Relaxed structures from a DFT study of HCHO adsorbed on Al/Ir-terminated IrAl(110)

They can include metastable forms and reference structures, such as a clean host or a free molecule. Learned potentials proposed many of the starting structures, and made any amorphous part.

A slab (Al32CH2Ir32O), relaxed in rev-vdW-DF2 with the first 32 atoms held:
68
Lattice="10.4141 0 0 -3.4714 9.8185 0 0 0 22.5" pbc="T T F"
Ir 0.868 1.227 6
Al 3.471 1.227 6
Ir 6.075 1.227 6
Al 8.678 1.227 6
Al 0 3.682 6
Ir 2.603 3.682 6
Al 5.207 3.682 6
Ir 7.81 3.682 6
Ir -0.868 6.136 6
Al 1.736 6.136 6
Ir 4.339 6.136 6
Al 6.943 6.136 6
Al -1.736 8.591 6
Ir 0.868 8.591 6
Al 3.471 8.591 6
Ir 6.075 8.591 6
Al 0 0 8.126
Ir 2.603 0 8.126
Al 5.207 0 8.126
Ir 7.81 0 8.126
Ir -0.868 2.455 8.126
Al 1.736 2.455 8.126
Ir 4.339 2.455 8.126
Al 6.943 2.455 8.126
Al -1.736 4.909 8.126
Ir 0.868 4.909 8.126
Al 3.471 4.909 8.126
Ir 6.075 4.909 8.126
Ir -2.603 7.364 8.126
Al 0 7.364 8.126
Ir 2.603 7.364 8.126
Al 5.207 7.364 8.126
Ir 0.862 1.248 10.234
Ir 6.08 1.225 10.2
Ir 2.576 3.686 10.227
Al 5.204 3.68 10.246
Ir 7.819 3.662 10.215
Ir -0.846 6.135 10.193
Ir 4.334 6.137 10.197
Al -1.738 8.586 10.237
Ir 0.876 8.592 10.196
Ir 6.069 8.595 10.192
Al 3.479 1.223 10.286
Al 8.681 1.234 10.311
Al 0 3.698 10.277
Al 6.942 6.133 10.278
Al 1.743 6.153 10.286
Al 3.472 8.596 10.254
Ir 4.364 2.495 12.269
Ir -0.898 2.598 12.319
Ir 6.023 4.89 12.271
Ir -2.605 7.394 12.262
Ir 2.628 7.404 12.279
Ir -0.895 9.75 12.258
Ir 4.314 9.783 12.284
Ir 0.766 4.955 12.361
Al 5.172 0.027 12.52
Al 6.958 2.438 12.535
Al 3.415 4.928 12.476
Al 8.578 4.983 12.479
Al 5.221 7.343 12.527
Al 0.011 7.36 12.539
Al 6.893 9.806 12.457
Al 1.856 2.333 12.556
O 0.665 2.598 13.952
C 0.877 3.996 14.271
H 1.827 4.088 14.82
H 0.053 4.346 14.909

A slab (Al32CH2Ir32O), relaxed in rev-vdW-DF2 with the first 32 atoms held:
68
Lattice="10.4141 0 0 -3.4714 9.8185 0 0 0 22.5" pbc="T T F"
Ir 0.868 1.227 6
Al 3.471 1.227 6
Ir 6.075 1.227 6
Al 8.678 1.227 6
Al 0 3.682 6
Ir 2.603 3.682 6
Al 5.207 3.682 6
Ir 7.81 3.682 6
Ir -0.868 6.136 6
Al 1.736 6.136 6
Ir 4.339 6.136 6
Al 6.943 6.136 6
Al -1.736 8.591 6
Ir 0.868 8.591 6
Al 3.471 8.591 6
Ir 6.075 8.591 6
Al 0 0 8.126
Ir 2.603 0 8.126
Al 5.207 0 8.126
Ir 7.81 0 8.126
Ir -0.868 2.455 8.126
Al 1.736 2.455 8.126
Ir 4.339 2.455 8.126
Al 6.943 2.455 8.126
Al -1.736 4.909 8.126
Ir 0.868 4.909 8.126
Al 3.471 4.909 8.126
Ir 6.075 4.909 8.126
Ir -2.603 7.364 8.126
Al 0 7.364 8.126
Ir 2.603 7.364 8.126
Al 5.207 7.364 8.126
Ir 0.854 1.217 10.181
Ir 6.039 1.258 10.215
Ir 2.6 3.694 10.228
Ir 7.805 3.683 10.204
Ir -0.846 6.115 10.218
Ir 4.341 6.144 10.198
Ir 0.859 8.599 10.191
Ir 6.07 8.593 10.196
Al 3.464 1.229 10.28
Al 8.659 1.229 10.259
Al -0.007 3.68 10.291
Al 5.194 3.681 10.323
Al 1.743 6.144 10.272
Al 6.951 6.14 10.257
Al -1.742 8.572 10.262
Al 3.473 8.622 10.252
Ir 2.603 7.447 12.237
Ir 7.802 0.029 12.275
Ir 9.519 2.419 12.277
Ir 0.855 4.966 12.294
Ir 6.113 4.962 12.28
Ir 7.802 7.352 12.274
Ir -0.904 9.773 12.26
Al 1.665 2.38 12.366
Ir 4.261 2.41 12.36
Al 5.195 0.034 12.532
Al 6.893 2.471 12.518
Al -1.708 4.903 12.536
Al 3.575 5.056 12.511
Al -0.014 7.375 12.528
Al 5.215 7.42 12.544
Al 6.916 9.783 12.552
O 2.57 4.454 13.909
C 3.105 3.121 14.095
H 2.303 2.482 14.532
H 3.896 3.15 14.86

A slab (Al32CH2Ir32O), relaxed in rev-vdW-DF2 with the first 32 atoms held:
68
Lattice="10.4141 0 0 -3.4714 9.8185 0 0 0 22.5" pbc="T T F"
Ir 0.868 1.227 6
Al 3.471 1.227 6
Ir 6.075 1.227 6
Al 8.678 1.227 6
Al 0 3.682 6
Ir 2.603 3.682 6
Al 5.207 3.682 6
Ir 7.81 3.682 6
Ir -0.868 6.136 6
Al 1.736 6.136 6
Ir 4.339 6.136 6
Al 6.943 6.136 6
Al -1.736 8.591 6
Ir 0.868 8.591 6
Al 3.471 8.591 6
Ir 6.075 8.591 6
Al 0 0 8.126
Ir 2.603 0 8.126
Al 5.207 0 8.126
Ir 7.81 0 8.126
Ir -0.868 2.455 8.126
Al 1.736 2.455 8.126
Ir 4.339 2.455 8.126
Al 6.943 2.455 8.126
Al -1.736 4.909 8.126
Ir 0.868 4.909 8.126
Al 3.471 4.909 8.126
Ir 6.075 4.909 8.126
Ir -2.603 7.364 8.126
Al 0 7.364 8.126
Ir 2.603 7.364 8.126
Al 5.207 7.364 8.126
Ir 0.857 1.221 10.203
Ir 6.05 1.245 10.179
Al 8.676 1.236 10.248
Ir 2.598 3.686 10.194
Ir 7.8 3.691 10.199
Ir -0.874 6.141 10.17
Ir 4.342 6.149 10.203
Ir 0.855 8.598 10.199
Al 3.462 8.591 10.248
Al 3.457 1.234 10.273
Al -0.003 3.686 10.265
Al 5.196 3.693 10.273
Al 1.731 6.138 10.265
Al 6.95 6.149 10.302
Al -1.745 8.58 10.302
Ir 6.075 8.591 10.28
Ir 7.647 0.116 12.217
Ir 2.569 0.034 12.281
Ir 9.529 2.443 12.264
Ir 4.305 2.479 12.281
Ir 0.88 4.901 12.268
Ir 6.031 4.929 12.281
Ir 2.609 7.384 12.264
Ir -2.453 7.257 12.366
Al 5.131 0.022 12.536
Al 1.712 2.462 12.543
Al 6.896 2.519 12.536
Al -1.711 4.87 12.509
Al 3.456 4.929 12.544
Al 0.045 7.354 12.51
Al 5.202 7.443 12.577
Al 6.866 9.796 12.578
O 6.029 8.622 13.889
C 7.211 7.787 14.248
H 6.858 6.938 14.85
H -2.521 8.402 14.851

A slab (Al32CH2Ir32O), relaxed in rev-vdW-DF2 with the first 32 atoms held:
68
Lattice="10.4141 0 0 -3.4714 9.8185 0 0 0 22.5" pbc="T T F"
Ir 0.868 1.227 6
Al 3.471 1.227 6
Ir 6.075 1.227 6
Al 8.678 1.227 6
Al 0 3.682 6
Ir 2.603 3.682 6
Al 5.207 3.682 6
Ir 7.81 3.682 6
Ir -0.868 6.136 6
Al 1.736 6.136 6
Ir 4.339 6.136 6
Al 6.943 6.136 6
Al -1.736 8.591 6
Ir 0.868 8.591 6
Al 3.471 8.591 6
Ir 6.075 8.591 6
Al 0 0 8.126
Ir 2.603 0 8.126
Al 5.207 0 8.126
Ir 7.81 0 8.126
Ir -0.868 2.455 8.126
Al 1.736 2.455 8.126
Ir 4.339 2.455 8.126
Al 6.943 2.455 8.126
Al -1.736 4.909 8.126
Ir 0.868 4.909 8.126
Al 3.471 4.909 8.126
Ir 6.075 4.909 8.126
Ir -2.603 7.364 8.126
Al 0 7.364 8.126
Ir 2.603 7.364 8.126
Al 5.207 7.364 8.126
Ir 0.868 1.229 10.203
Ir 6.071 1.23 10.187
Ir 2.605 3.681 10.194
Ir 7.812 3.672 10.199
Ir 4.337 6.136 10.203
Ir -0.895 6.156 10.224
Ir 0.877 8.593 10.199
Al 3.478 1.237 10.266
Al 8.688 1.214 10.264
Al 0.002 3.685 10.271
Al 5.2 3.672 10.266
Al 1.733 6.133 10.271
Al 6.92 6.094 10.257
Ir 6.138 8.546 10.267
Al -1.703 8.627 10.257
Al 3.487 8.587 10.264
Ir 7.781 0.021 12.247
Ir 2.613 0.028 12.267
Ir -0.862 2.449 12.279
Ir 4.337 2.456 12.283
Ir 0.885 4.897 12.271
Ir 6.052 4.891 12.267
Ir -2.498 7.289 12.303
Ir 2.611 7.361 12.279
Al 5.211 0.009 12.535
Al 6.936 2.448 12.535
Al 1.742 2.461 12.549
Al -1.712 4.855 12.489
Al 3.468 4.902 12.549
Al 0.059 7.359 12.489
Al -0.012 0.049 12.559
Al 5.157 7.359 12.559
O 6.615 8.209 13.829
C 7.673 7.461 14.383
H 7.329 6.566 14.908
H -2.011 8.084 14.908
